Relaxed surfaces of PbZrSi2O8 (I-4m2)

Miller indices refer to the conventional cell with roughly a = 6.7 Å, c = 6.1 Å. A slab's termination, or an adsorbate's site, needn't be the most stable one. Unless it was free, the lattice is the bulk crystal's, which may come from another functional.

A (100) slab (32 O, 4 Pb, 8 Si and 4 Zr atoms), relaxed in r2SCAN+rVV10:
48
Lattice="6.0647 0 0 0 6.6586 0 0 0 27.4722" pbc="T T F"
O 1.856 0 7.538
O 2.772 3.329 7.576
O 4.136 1.216 8.636
O 0.371 2.176 8.593
Si 1.556 3.329 8.623
O 0.371 4.483 8.593
O 4.136 5.442 8.636
Si 3.017 0 8.682
Pb 0.076 0 8.756
Zr 4.483 3.329 8.796
O 2.569 3.329 9.946
O 2.066 0 10.028
O 4.986 3.329 10.816
O 5.657 0 10.871
Zr 1.528 0 12.076
Si 4.548 0 12.068
O 3.445 1.195 12.095
O 1.034 2.083 12.067
Pb 2.997 3.329 12.079
Si 6.048 3.329 12.066
O 1.034 4.576 12.067
O 3.445 5.464 12.095
O 5.657 0 13.257
O 4.992 3.329 13.304
O 1.959 0 14.168
O 2.624 3.329 14.216
Si 3.015 0 15.406
Pb 6.03 0 15.393
O 4.066 1.247 15.405
O 0.412 2.134 15.378
Si 1.516 3.329 15.404
Zr 4.56 3.329 15.396
O 0.412 4.524 15.378
O 4.066 5.412 15.405
O 2.624 3.329 16.602
O 1.953 0 16.656
O 5.099 3.329 17.444
O 5.602 0 17.526
Zr 1.45 0 18.677
Pb 3.108 3.329 18.716
Si 4.588 0 18.849
O 1.103 2.113 18.836
Si 6.05 3.329 18.79
O 1.103 4.545 18.836
O 3.403 1.153 18.88
O 3.403 5.505 18.88
O 5.805 0 19.897
O 4.888 3.329 19.934

A (310) slab (40 O, 5 Pb, 10 Si and 5 Zr atoms), relaxed in r2SCAN+rVV10 with the first 25 atoms held:
60
Lattice="6.0647 0 0 -3.0324 10.5281 0 0 0 26.7827" pbc="T T F"
O 4.09 3.284 11.395
O -0.407 9.099 11.711
Pb 0 2.106 11.787
Si 3.032 2.106 11.787
O 2.625 5.64 11.863
O 4.09 0.927 12.18
O 0.407 0.076 12.464
O -1.058 5.924 12.715
Si -1.516 9.475 12.84
Zr 1.516 9.475 12.84
O 1.975 2.498 12.966
O 3.439 8.346 13.216
O 1.058 7.495 13.5
O -0.407 2.782 13.817
Si 0 6.317 13.893
Pb 3.032 6.317 13.893
O -0.407 9.852 13.969
O 1.058 5.138 14.286
O 3.439 4.287 14.569
O 1.975 10.135 14.82
Zr 1.516 3.158 14.946
Si 4.549 3.158 14.946
O -1.058 6.71 15.071
O 3.439 2.03 15.322
O 1.058 1.178 15.606
O -0.175 0.914 7.505
O 3.282 2.005 8.071
Si 4.586 1.102 8.479
O 1.942 7.973 8.534
Zr 1.547 0.983 8.711
O 0.482 10.38 8.877
O -1.901 9.548 9.177
O 2.803 4.891 9.62
Si 3.069 8.386 9.622
O -0.436 1.514 9.741
Pb 0.162 8.399 9.701
O -1.856 7.243 9.971
O 0.407 6.29 10.246
O 1.985 1.678 10.608
Si 1.595 5.212 10.63
Zr 4.513 5.275 10.784
O 2.104 8.805 10.896
O 0.422 4.092 10.965
O 2.531 7.036 15.898
Si 6.014 0.041 16.046
Pb 0.05 10.511 15.986
O -0.405 3.561 16.074
O -1.954 9.439 16.482
O 2.052 3.716 16.92
O 0.317 8.504 16.85
Zr -1.644 7.365 17.001
O 4.876 0.419 17.152
Si 1.518 7.417 17.168
O 0.355 6.306 17.589
O 3.968 5.472 17.749
Pb -0.003 4.229 18.098
Si 3.02 4.191 18.175
O 2.722 7.802 18.155
O 4.275 3.234 18.714
O 1.784 4.349 19.28

A (110) slab (24 O, 3 Pb, 6 Si and 3 Zr atoms), relaxed in r2SCAN+rVV10 with the first 12 atoms held:
36
Lattice="5.6003 0 0 -2.3165 5.0988 0 0 0 28.4906" pbc="T T F"
O 3.134 2.073 12.208
O 0.15 3.026 12.208
Zr 2.8 0 13.05
Si -1.158 2.549 13.05
O 4.549 1.161 13.891
O -1.265 3.937 13.891
O 1.808 1.185 14.526
O 1.476 3.914 14.526
Pb 0 0 15.404
Si 1.642 2.549 15.404
O 0.331 2.136 16.282
O 2.953 2.963 16.282
O 4.029 0.759 7.406
O -0.746 4.339 7.406
Si 2.8 0 8.182
Zr -1.158 2.549 8.432
O 2.56 1.4 9.096
O 0.724 3.699 9.096
O -0.209 1.365 9.83
O 3.493 3.733 9.83
Si 0 0 10.704
Pb 1.642 2.549 10.687
O 1.306 0.418 11.576
O 1.978 4.681 11.576
O 4.098 0.486 16.904
O -0.814 4.613 16.904
Si 2.8 0 17.75
Zr -1.158 2.549 17.757
O 2.643 1.399 18.573
O 0.641 3.7 18.573
O -0.325 1.338 19.273
O 3.608 3.761 19.273
Pb 1.642 2.549 20.097
Si 0 0 20.177
O 1.218 0.698 21.083
O 2.066 4.401 21.083

A (100) slab (48 O, 6 Pb, 12 Si and 6 Zr atoms), relaxed in r2SCAN+rVV10 with the first 24 atoms held:
72
Lattice="6.0647 0 0 0 6.6586 0 0 0 34.1308" pbc="T T F"
O 1.975 0 14.159
O 2.625 3.329 14.211
Pb 0 0 15.401
Si 3.032 0 15.401
O 4.09 1.242 15.401
O 0.407 2.139 15.401
Si 1.516 3.329 15.401
Zr 4.549 3.329 15.401
O 0.407 4.519 15.401
O 4.09 5.416 15.401
O 1.975 0 16.643
O 2.625 3.329 16.591
O 5.658 0 17.54
O 5.007 3.329 17.488
Zr 1.516 0 18.73
Si 4.549 0 18.73
O 3.439 1.19 18.73
O 1.058 2.087 18.73
Si 0 3.329 18.73
Pb 3.032 3.329 18.73
O 1.058 4.571 18.73
O 3.439 5.469 18.73
O 5.658 0 19.92
O 5.007 3.329 19.972
O 1.866 0 7.536
O 2.781 3.329 7.574
O 4.146 1.216 8.634
O 0.38 2.176 8.593
Si 1.565 3.329 8.622
O 0.38 4.483 8.593
O 4.146 5.442 8.634
Si 3.027 0 8.68
Pb 0.085 0 8.755
Zr 4.493 3.329 8.795
O 2.579 3.329 9.944
O 2.077 0 10.026
O 4.995 3.329 10.817
O 5.667 0 10.871
Zr 1.538 0 12.072
Si 4.56 0 12.071
O 3.456 1.195 12.093
O 1.043 2.083 12.068
Pb 3.008 3.329 12.075
Si 6.056 3.329 12.069
O 1.043 4.575 12.068
O 3.456 5.463 12.093
O 5.67 0 13.259
O 4.999 3.329 13.307
O 1.967 0 20.823
O 2.638 3.329 20.872
O 0.424 2.134 22.038
O 0.424 4.524 22.038
Si 3.023 0 22.062
Pb 6.04 0 22.055
O 4.076 1.246 22.063
Si 1.528 3.329 22.06
Zr 4.57 3.329 22.058
O 4.076 5.413 22.063
O 1.963 0 23.314
O 2.635 3.329 23.26
O 5.11 3.329 24.105
O 5.612 0 24.186
Zr 1.46 0 25.336
Pb 3.117 3.329 25.376
Si 4.598 0 25.509
O 3.413 1.153 25.538
O 1.114 2.113 25.497
Si 6.06 3.329 25.451
O 1.114 4.546 25.497
O 3.413 5.505 25.538
O 5.814 0 26.557
O 4.898 3.329 26.594
